Relaxed surfaces of Li4FeIr2O8 (I4/mmm)

Miller indices refer to the conventional cell with roughly a = 5.7 Å, c = 8.0 Å. A slab's termination, or an adsorbate's site, needn't be the most stable one. Unless it was free, the lattice is the bulk crystal's, which may come from another functional.

A (111) slab (6 Fe, 12 Ir, 24 Li and 48 O atoms, net moment 0.7 μB), relaxed in r2SCAN with the first 38 atoms held:
90
Lattice="8.2762 0 0 -4.1208 8.9898 0 0 0 25.3408" pbc="T T F"
O -0.017 3.213 10.732
Li 2.052 3.409 10.834
Li 6.19 3.409 10.834
O -2.078 7.897 10.83
Li -0.009 7.904 10.834
O 2.06 7.911 10.837
Li 4.129 7.904 10.834
O 4.121 3.605 10.935
O -0.029 0.753 11.621
O -2.234 5.182 11.749
Ir 2.043 0.685 11.752
Ir 6.181 0.685 11.752
O 2.199 5.178 11.755
Fe 4.121 5.18 11.752
O 4.115 0.617 11.883
O 4.121 6.755 12.569
O 6.181 2.449 12.667
Li -0.026 2.457 12.67
O 2.043 2.464 12.674
Li 4.112 2.457 12.67
Li -2.086 6.952 12.67
Li 2.052 6.952 12.67
O -0.017 7.148 12.772
O 4.109 4.296 13.458
Ir 2.043 4.228 13.589
Ir 6.181 4.228 13.589
O -1.939 8.721 13.592
Fe -0.017 8.723 13.589
O 1.904 8.725 13.585
O -0.023 4.16 13.72
O 4.103 1.308 14.405
Li 2.034 1.504 14.507
Li 6.173 1.504 14.507
O -2.095 6.006 14.511
Li -0.026 5.999 14.507
O 2.043 5.992 14.503
Li 4.112 5.999 14.507
O -0.035 1.701 14.609
O 0.832 2.498 6.213
Li 2.184 5.882 6.814
Li -0.412 1.296 7.021
O 0.383 4.965 7.127
O 6.206 2.236 7.404
Ir 1.725 3.481 7.386
Li -1.192 3.937 7.54
O 3.285 2.348 7.554
Fe 0 6.62 7.962
O 1.865 7.136 8.104
O -1.798 7.1 8.158
Ir 4.777 1.678 8.377
O 0.056 0.431 8.602
O 2.341 4.53 8.846
Li -2.17 8.952 8.792
Li 2.504 8.687 8.948
O 6.151 4.536 9.039
O 4.093 0.229 9.168
Li 4.237 4.271 9.225
Fe 0.013 1.745 9.843
O 0.01 6.276 9.832
O 6.292 1.516 9.902
Ir 2.043 6.135 9.872
Ir -2.018 6.152 9.893
O 4.17 6.123 10.007
O 1.879 1.58 10.06
O 1.83 3.28 15.34
O 6.266 3.363 15.286
O 0.023 7.822 15.263
Ir 2.128 7.717 15.507
Ir -2.064 7.786 15.497
Fe -0.124 3.2 15.572
O 4.159 7.583 15.817
Li 4.229 0.426 16.237
Li 0.135 0.642 16.189
O -0.063 4.794 16.343
Li -1.879 5.007 16.275
O 2.153 0.658 16.356
O 6.202 0.401 16.487
Ir 2.947 2.49 16.732
Li 1.73 5.066 16.666
O 3.567 4.205 17.014
O -0.313 2.226 17.197
O -2.304 6.705 17.186
O 2.345 6.78 17.232
Fe 4.149 6.588 17.46
Ir 6.179 1.965 17.652
O 4.251 1.686 17.865
O 6.062 3.538 18.543
Li -1.995 5.531 18.731
Li 4.215 4.01 18.785
O 4.356 5.906 18.988

A (111) slab (6 Fe, 12 Ir, 24 Li and 48 O atoms, net moment 0.8 μB), relaxed in r2SCAN with the first 38 atoms held:
90
Lattice="8.2762 0 0 -4.1208 8.9898 0 0 0 25.2428" pbc="T T F"
O 4.138 5.117 10.736
Li -0.009 0.819 10.837
O 2.06 0.826 10.841
Li 4.129 0.819 10.837
O 6.198 0.812 10.834
Li -2.069 5.314 10.837
Li 2.069 5.314 10.837
O 0 5.51 10.939
O 4.126 2.658 11.625
Ir 2.06 2.59 11.756
Ir 6.198 2.59 11.756
O -1.922 7.083 11.759
Fe 0 7.085 11.756
O 1.922 7.087 11.752
O -0.005 2.522 11.887
O 0 8.66 12.572
Li -0.009 4.361 12.674
O 2.06 4.354 12.67
Li 4.129 4.361 12.674
O 6.198 4.369 12.678
Li -2.069 8.856 12.674
Li 2.069 8.856 12.674
O -0.017 0.063 12.776
O -0.012 6.201 13.462
Fe -0.017 1.638 13.593
O 1.904 1.64 13.589
O 6.337 1.636 13.596
Ir -2.078 6.133 13.593
Ir 2.06 6.133 13.593
O 4.133 6.065 13.724
O -0.017 3.213 14.409
Li 2.052 3.409 14.511
Li 6.19 3.409 14.511
O -2.078 7.897 14.507
Li -0.009 7.904 14.511
O 2.06 7.911 14.515
Li 4.129 7.904 14.511
O 4.121 3.605 14.613
O 4.143 8.125 6.524
O 6.176 3.548 6.645
O 2.088 3.485 6.666
Li -2.406 7.655 6.837
Li 0.005 3.242 6.949
Li 2.423 7.637 6.858
Li 4.116 3.106 7.007
Ir -2.06 5.027 7.645
Ir 2.035 5.004 7.637
O 0.025 5.115 7.57
Fe -0.019 0.292 7.832
O 4.103 4.872 7.937
O 1.882 0.075 8.139
O 6.365 0.068 8.131
O -0.019 1.961 8.3
Li 2.094 2.004 8.626
Li 6.173 1.994 8.667
O 4.136 2.219 8.696
O -2.078 6.494 8.871
O 2.078 6.477 8.875
Li 0.017 6.157 9.199
Li 4.115 6.298 9.287
O 4.139 8.252 9.616
Fe 4.149 3.635 9.763
Ir -2.102 8.138 9.863
Ir 2.104 8.136 9.858
O 6.046 3.464 10.037
O -0.003 7.99 9.992
O 2.231 3.446 10.053
O -0.148 0.713 15.307
O -2.015 5.227 15.391
Ir 1.999 0.645 15.493
Ir 6.001 0.636 15.471
O 2.154 5.467 15.464
Fe 4.194 5.096 15.551
O 4.002 0.437 15.71
O 6.053 2.253 16.334
O 4.281 6.647 16.402
Li 2.523 7.072 16.506
O 1.69 2.169 16.663
Ir 1.592 4.087 16.704
Li -0.317 2.009 16.753
Ir -0.819 5.137 16.809
O 3.438 4.141 17.069
O 1.659 8.57 17.113
Li 4.272 2.411 17.187
O -1.993 8.767 17.21
Li -2.818 7.209 17.619
Fe -0.167 8.648 17.595
O -0.063 3.721 17.699
O -0.784 6.7 17.691
O 4.076 1.024 18.507

A (101) slab (6 Fe, 12 Ir, 24 Li and 48 O atoms), relaxed in r2SCAN:
90
Lattice="5.8399 0 0 0 9.9037 0 0 0 28.4971" pbc="T T F"
O 3.996 8.012 6.764
Li 1.671 6.233 6.989
O 1.473 8.182 6.993
Li 1.585 0.534 7.305
Ir 5.562 8.1 7.747
O 5.824 6.125 7.845
O 0.072 0.019 8.355
O 3.005 0.058 8.408
O 1.401 2.275 8.446
O 4.494 2.429 8.501
O 2.881 6.197 8.476
Ir 3.04 8.031 8.494
Li 3.998 4.275 9.32
Fe 3 1.733 9.389
Ir 5.83 1.536 9.577
Li 1.463 3.897 9.59
Fe 0.007 6.548 9.648
Li 1.231 9.033 10.042
Li 4.667 9.007 10.187
O 2.932 3.107 10.429
O 1.249 5.469 10.603
O 4.569 5.497 10.618
O 2.91 8.187 10.579
O 1.636 0.81 10.653
O 4.213 0.805 10.705
O 0.041 3.055 10.81
O 0.062 7.852 10.812
Li 1.656 6.998 11.781
Li 4.17 6.991 11.81
Ir 5.823 4.688 11.861
Ir 2.897 9.729 11.872
Li 1.396 2.181 12.011
Li 4.399 2.229 11.986
O 5.824 6.252 13.032
O 2.906 1.405 13.145
O 1.591 8.663 13.09
O 4.225 8.652 13.084
O 5.826 1.515 13.245
O 1.351 3.723 13.236
O 4.467 3.727 13.234
O 2.903 6.419 13.151
Ir 5.827 7.886 14.123
Li 1.452 0.475 14.245
Li 4.372 0.477 14.219
Li 1.448 5.43 14.225
Li 4.368 5.427 14.238
Fe 2.908 7.887 14.182
Ir 2.907 2.97 14.341
Fe 5.828 2.969 14.282
O 1.546 7.129 15.23
O 4.271 7.133 15.228
O 2.906 9.341 15.219
O 5.823 4.437 15.313
O 5.825 9.451 15.319
O 1.305 2.205 15.38
O 4.511 2.193 15.374
O 2.904 4.604 15.431
Li 1.477 8.626 16.479
Li 4.316 8.675 16.453
Ir 5.817 1.127 16.592
Ir 2.903 6.168 16.602
Li 1.25 3.866 16.654
Li 4.577 3.859 16.683
O 2.982 3.005 17.651
O 2.961 7.801 17.654
O 1.293 0.149 17.759
O 4.556 0.143 17.811
O 1.649 5.36 17.846
O 5.83 2.669 17.885
O 4.17 5.388 17.86
O 0.014 7.751 18.033
Li 1.747 1.85 18.277
Li 4.15 1.824 18.42
Fe 2.927 4.309 18.815
Li 4.385 6.96 18.872
Ir 2.911 9.321 18.887
Li 1.082 6.585 19.142
Fe 0.081 9.125 19.075
Ir 0.118 2.825 19.971
O 5.799 4.659 19.987
O 1.574 8.427 19.963
O 4.321 8.582 20.017
O 0.085 0.894 20.057
O 2.992 0.934 20.108
O 2.903 4.731 20.619
Ir 2.641 2.757 20.717
Li 4.504 0.418 21.159
O 4.392 2.674 21.471
Li 4.589 4.624 21.475
O 1.075 2.845 21.7

A (103) slab (10 Fe, 20 Ir, 40 Li and 80 O atoms, net moment 0.5 μB), relaxed in r2SCAN with the first 52 atoms held:
150
Lattice="5.8399 0 0 0 19.3186 0 0 0 26.4332" pbc="T T F"
O 1.567 3.076 11.358
O 4.273 3.076 11.358
O 2.92 7.81 11.392
O 1.353 12.736 11.358
O 4.487 12.736 11.358
O 0 17.469 11.392
O 0 7.905 11.601
O 2.92 17.564 11.601
Ir 2.92 1.648 12.005
Li 1.46 6.478 12.005
Li 4.38 6.478 12.005
Ir 0 11.308 12.005
Li 1.46 16.137 12.005
Li 4.38 16.137 12.005
O 2.92 5.052 12.409
O 0 14.711 12.409
O 0 5.146 12.618
O 2.92 14.806 12.618
O 1.567 0.221 12.653
O 4.273 0.221 12.653
O 1.353 9.88 12.653
O 4.487 9.88 12.653
Li 1.46 3.808 13.217
Li 4.38 3.808 13.217
Fe 0 8.638 13.217
Ir 2.92 8.638 13.217
Li 1.46 13.467 13.217
Li 4.38 13.467 13.217
Ir 0 18.297 13.217
Fe 2.92 18.297 13.217
O 2.92 2.469 13.815
O 1.353 7.395 13.78
O 4.487 7.395 13.78
O 0 12.129 13.815
O 1.567 17.054 13.78
O 4.273 17.054 13.78
O 0 2.564 14.024
O 2.92 12.223 14.024
Li 1.46 1.138 14.428
Li 4.38 1.138 14.428
Ir 0 5.967 14.428
Li 1.46 10.797 14.428
Li 4.38 10.797 14.428
Ir 2.92 15.627 14.428
O 0 9.37 14.832
O 2.92 19.03 14.832
O 2.92 9.465 15.041
O 0 19.124 15.041
O 1.353 4.539 15.076
O 4.487 4.539 15.076
O 1.567 14.199 15.076
O 4.273 14.199 15.076
O 4.539 19.246 6.331
Li 1.879 7.007 6.539
Li 3.439 17.417 6.473
Ir 2.957 0.886 6.632
O 3.693 2.611 6.57
O 1.948 18.5 6.577
O 4.717 9.437 6.684
O 1.702 8.926 6.804
O 0.003 4.861 7.103
Fe 0.336 19.185 7.222
O 1.284 1.497 7.293
O 3.786 15.699 7.326
Ir 4.633 3.666 7.729
Fe 3.186 9.475 7.747
O 2.859 6.115 7.79
Ir 0.116 8.627 7.804
O 4.65 16.71 7.787
Li 4.788 6.279 8.028
Li 1.695 4.598 8.177
Li 4.342 14.198 8.346
Li 1.488 14.353 8.533
O 4.202 8.218 8.902
O 3.127 3.421 9.011
O 2.837 10.608 8.985
O 0.087 18.648 9.016
O 1.23 7.888 9.132
O 2.907 13.213 9.08
O 5.827 13.326 9.075
Li 1.713 2.056 9.173
O 0.015 3.197 9.17
Li 1.391 11.846 9.382
Li 4.367 11.82 9.453
Ir 2.822 6.885 9.558
Ir 5.194 17.002 9.592
Li 4.301 1.984 9.717
O 1.525 5.367 10.102
O 4.437 5.623 10.055
O 4.37 15.316 10.176
O 2.905 0.836 10.263
O 5.808 10.559 10.292
O 1.507 15.143 10.277
Li 1.596 18.611 10.636
Li 4.534 8.991 10.69
Li 1.282 9.056 10.714
Ir 5.838 4.259 10.823
Fe 3.02 4.392 10.784
Ir 2.915 13.947 10.822
Fe 5.824 14.069 10.763
Li 4.078 18.799 10.863
Ir 2.917 3.373 15.624
Li 1.133 8.105 15.57
Ir 5.838 12.959 15.623
Fe 0.147 3.205 15.655
Fe 2.909 12.864 15.694
Li 1.635 17.927 15.716
Li 4.167 17.866 15.677
Li 4.473 8.251 15.759
O 4.421 11.77 16.149
O 2.905 16.365 16.132
O 5.832 6.76 16.161
O 1.517 11.628 16.248
O 1.503 1.932 16.301
O 4.444 2.24 16.289
Li 1.789 5.992 16.585
Ir 5.687 0.698 16.843
Ir 2.256 9.781 16.81
Li 4.788 5.469 17.046
O 2.634 7.815 17.06
Li 4.299 15.071 17.142
O 3.032 4.526 17.223
Li 1.449 14.999 17.229
O 0.013 13.605 17.336
O 2.908 13.626 17.339
O 4.295 18.729 17.358
O 0.363 4.094 17.505
O 1.2 18.68 17.454
O 5.743 16.169 17.854
Li 4.226 12.462 18.016
Li 4.584 3.152 18.198
Li 1.654 1.676 18.312
Li 0.952 11.911 18.25
O 5.606 1.458 18.57
O 1.876 10.055 18.605
Fe 5.766 17.642 18.738
Ir 2.821 18.414 18.658
Ir 1.856 4.381 18.785
Fe 2.108 8.139 18.876
O 5.132 11.122 18.943
O 2.866 2.775 19.125
O 0.427 7.654 19.427
Li 5.1 9.294 19.431
Li 4.1 1.293 19.719
Ir 4.877 6.358 19.705
O 3.719 7.856 19.723
O 0.428 5.073 19.819
O 3.416 5.206 19.793
O 1.474 17.95 19.813
O 4.269 18.141 19.784

A (110) slab (6 Fe, 12 Ir, 24 Li and 48 O atoms), relaxed in r2SCAN with the first 30 atoms held:
90
Lattice="7.9808 0 0 0 8.2762 0 0 0 24.8165" pbc="T T F"
O 2.216 0.052 11.302
Fe 3.99 0.052 11.302
O 5.764 0.052 11.302
O 3.99 1.973 11.306
Li 1.995 2.121 11.302
Li 5.986 2.121 11.302
O 0 2.268 11.298
Fe 0 4.19 11.302
O 1.774 4.19 11.302
O 6.207 4.19 11.302
O 0 6.112 11.306
Li 1.995 6.259 11.302
Li 5.986 6.259 11.302
O 3.99 6.407 11.298
O 3.99 0.064 13.223
O 0 4.202 13.223
Li 1.995 0.061 13.371
Li 5.986 0.061 13.371
Ir 0 2.13 13.371
O 2.003 2.13 13.371
Ir 3.99 2.13 13.371
O 5.977 2.13 13.371
Li 1.995 4.199 13.371
Li 5.986 4.199 13.371
Ir 0 6.268 13.371
O 1.987 6.268 13.371
Ir 3.99 6.268 13.371
O 5.994 6.268 13.371
O 0 0.057 13.518
O 3.99 4.195 13.518
O 1.467 0.047 6.102
O 6.513 0.047 6.102
O 2.523 4.185 6.102
O 5.458 4.185 6.102
Li 1.993 2.121 6.573
Li 5.988 2.121 6.573
Li 1.998 6.259 6.573
Li 5.983 6.259 6.573
Fe 0 0.047 6.86
Fe 3.99 4.185 6.86
O 0 1.928 7.221
O 3.99 2.308 7.226
O 3.99 6.066 7.221
O 0 6.446 7.226
O 0 0.053 8.865
O 3.99 4.191 8.865
Ir 0 2.092 9.171
O 1.995 2.119 9.2
O 5.986 2.119 9.2
Ir 3.99 2.152 9.176
Ir 3.99 6.23 9.171
Ir 0 6.291 9.176
O 1.995 6.257 9.2
O 5.985 6.257 9.2
O 3.99 0.051 9.403
O 0 4.189 9.403
Li 1.959 0.052 9.465
Li 6.022 0.052 9.465
Li 2.031 4.19 9.465
Li 5.95 4.19 9.465
O 0 1.965 15.278
O 3.99 2.297 15.28
O 3.99 6.103 15.278
O 0 6.435 15.28
Li 1.996 2.13 15.593
Li 5.985 2.13 15.593
Li 1.994 6.268 15.593
Li 5.987 6.268 15.593
Fe 0 0.062 15.656
Fe 3.99 4.2 15.656
O 1.763 0.063 15.792
O 6.218 0.063 15.792
O 2.227 4.201 15.792
O 5.753 4.201 15.792
Li 2.016 0.06 17.693
Li 5.965 0.06 17.693
Li 1.975 4.198 17.693
Li 6.006 4.198 17.693
O 0 0.052 18.045
O 3.99 4.19 18.045
O 1.993 2.128 18.27
Ir 3.99 2.092 18.311
O 5.988 2.128 18.27
Ir 0 2.165 18.31
Ir 0 6.23 18.31
O 1.998 6.266 18.27
Ir 3.99 6.303 18.311
O 5.983 6.266 18.27
O 3.99 0.065 18.358
O 0 4.203 18.358
